Relaxed structures from a DFT study of the aqueous cleavage of the Si-N bond of Si(OH)2-NH in the ring Si(OH)2NH(SiH2NH)3 (a cluster model of silicon nitride) by water; 3 further explicit waters

They can include metastable forms and fragments. Learned potentials proposed many of the starting structures.

The reactants' complex (20 H, 4 N, 6 O and 4 Si atoms, singlet), relaxed in B3LYP-D4 in a continuum of water:
34
pbc="F F F"
O 1.126 1.237 -0.338
Si 1.253 -0.337 -0.821
O 2.44 -0.389 -1.947
N -0.286 -0.809 -1.438
Si -1.826 -0.035 -1.376
N -2.437 -0.112 0.254
Si -2.314 -1.537 1.261
N -0.76 -1.737 1.97
Si 0.63 -2.5 1.289
N 1.68 -1.416 0.436
O 0.744 3.07 -2.349
O -0.605 1.775 1.615
O 0.343 0.433 3.855
O 2.187 1.402 -3.978
H 0.539 1.46 0.441
H 2.391 0.247 -2.706
H 0.839 2.462 -1.575
H -1.767 1.397 -1.754
H -2.695 -0.757 -2.34
H -3.277 0.45 0.424
H -2.569 -2.759 0.46
H -3.345 -1.374 2.312
H -0.534 -1.065 2.714
H 0.102 -3.56 0.395
H 1.467 -3.104 2.354
H 0.115 0.785 4.73
H 3.02 1.833 -4.223
H -0.201 3.039 -2.567
H -0.289 1.335 2.437
H -1.307 1.184 1.264
H 1.672 2.092 -3.489
H 1.311 0.367 3.858
H -0.289 -1.697 -1.944
H 2.643 -1.379 0.773

The products' complex (20 H, 4 N, 6 O and 4 Si atoms, singlet), relaxed in B3LYP-D4 in a continuum of water:
34
pbc="F F F"
O -1.744 0.191 0.67
Si -1.192 -1.336 0.45
O -0.677 -1.905 1.879
N 0.022 -1.458 -0.759
Si 1.729 -1.199 -0.718
N 2.178 0.45 -1.079
Si 2.197 1.753 0.075
N 1.001 1.43 1.267
Si 1.178 1.191 2.962
N 1.137 -0.511 3.363
O 0.008 1.265 -2.912
O -3.866 -0.94 -2.193
O -2.428 1.378 -1.62
O -2.504 -2.213 -0.062
H 1.977 -1.04 3.115
H -0.027 -1.372 2.438
H -0.361 -1.456 -1.708
H 2.377 -2.023 -1.764
H 2.195 -1.594 0.629
H 2.843 0.545 -1.852
H 3.492 1.87 0.792
H 1.955 3.012 -0.673
H 0.043 1.285 0.925
H 0.042 1.785 3.705
H 2.455 1.833 3.36
H 0.915 -0.719 4.34
H 0.304 2.1 -3.305
H -2.954 0.621 -1.968
H -3.639 -1.399 -3.016
H -3.441 -1.47 -1.483
H -2.004 0.698 -0.152
H -1.577 1.36 -2.12
H 0.725 1.01 -2.287
H -2.36 -3.142 -0.297

An intermediate (20 H, 4 N, 6 O and 4 Si atoms, singlet), relaxed in B3LYP-D4 in a continuum of water:
34
pbc="F F F"
O 1.784 1.545 2.403
Si 0.816 0.774 1.288
O 1.785 1.122 -0.089
N 0.946 -0.924 1.039
Si 1.916 -1.546 -0.244
N 1.349 -1.145 -1.849
Si 1.185 0.4 -2.653
N -0.183 1.341 -2.184
Si -0.455 2.422 -0.862
N -0.572 1.622 0.679
O -1.377 -2.102 -1.88
O -2.191 -1.581 2.446
O -2.53 -0.49 0.016
O -0.376 0.258 3.009
H 1.568 1.413 3.336
H 2.539 1.718 0.003
H 0.38 -1.589 1.56
H 3.347 -1.193 -0.074
H 1.816 -3.03 -0.167
H 1.568 -1.887 -2.52
H 2.422 1.212 -2.635
H 0.932 0.009 -4.069
H -1.027 1.124 -2.717
H -1.786 3.044 -1.095
H 0.561 3.502 -0.865
H -1.32 1.911 1.307
H -0.44 -1.787 -1.846
H -1.336 -3.037 -1.627
H -2.42 -1.252 1.533
H -3.013 -1.531 2.956
H -2.145 -1.092 -0.666
H -1.835 0.19 0.166
H -0.812 1.006 3.447
H -1.097 -0.425 2.855

An intermediate (20 H, 4 N, 6 O and 4 Si atoms, singlet), relaxed in B3LYP-D4 in a continuum of water:
34
pbc="F F F"
O -1.977 0.779 0.427
Si -0.847 -0.158 -0.419
O -1.871 -0.458 -1.798
N -0.673 -1.818 0.056
Si -0.264 -2.641 1.51
N 1.454 -2.829 1.619
Si 2.608 -2.681 0.344
N 2.656 -1.033 -0.19
Si 2.21 0.315 0.758
N 0.428 0.451 1.054
O 0.273 0.639 -1.401
O -2.494 2.054 -2.942
O -0.34 3.407 -1.543
O -1.677 3.481 0.916
H -2.851 0.783 0.009
H -2.647 -1.013 -1.637
H -1.067 -2.448 -0.643
H -0.712 -1.88 2.707
H -0.969 -3.948 1.493
H 1.821 -3.168 2.51
H 2.297 -3.499 -0.854
H 3.899 -3.135 0.916
H 2.636 -0.889 -1.2
H 2.603 1.583 0.119
H 2.808 0.184 2.103
H 0.217 1.449 1.17
H 0.16 0.048 1.959
H 0.113 0.502 -2.347
H -1.807 2.604 -2.512
H -2.333 1.152 -2.584
H -0.768 3.56 -0.671
H 0.03 2.503 -1.459
H -1.108 3.596 1.692
H -1.807 2.506 0.838

A reactant or product on its own (14 H, 4 N, 3 O and 4 Si atoms, singlet), relaxed in B3LYP-D4 in a continuum of water:
25
pbc="F F F"
N 0.524 -1.476 2.129
Si 1.704 -1.909 0.918
N 1.266 -1.3 -0.633
Si 1.855 0.072 -1.494
N 0.627 1.297 -1.654
Si -0.033 2.298 -0.393
N -1.124 1.358 0.564
Si -2.183 0.09 0.103
O -1.924 -0.177 -1.502
O -3.79 0.405 0.287
O -1.991 -1.227 1.043
H 0.466 -2.11 2.93
H 0.579 -0.519 2.487
H 1.723 -3.39 0.919
H 3.049 -1.362 1.216
H 0.472 -1.774 -1.071
H 2.255 -0.265 -2.881
H 3.025 0.553 -0.719
H 0.604 1.735 -2.579
H -0.675 3.441 -1.09
H 1.001 2.813 0.54
H -1.112 1.578 1.562
H -1.066 0.16 -1.835
H -4.175 1.092 -0.277
H -1.076 -1.38 1.429
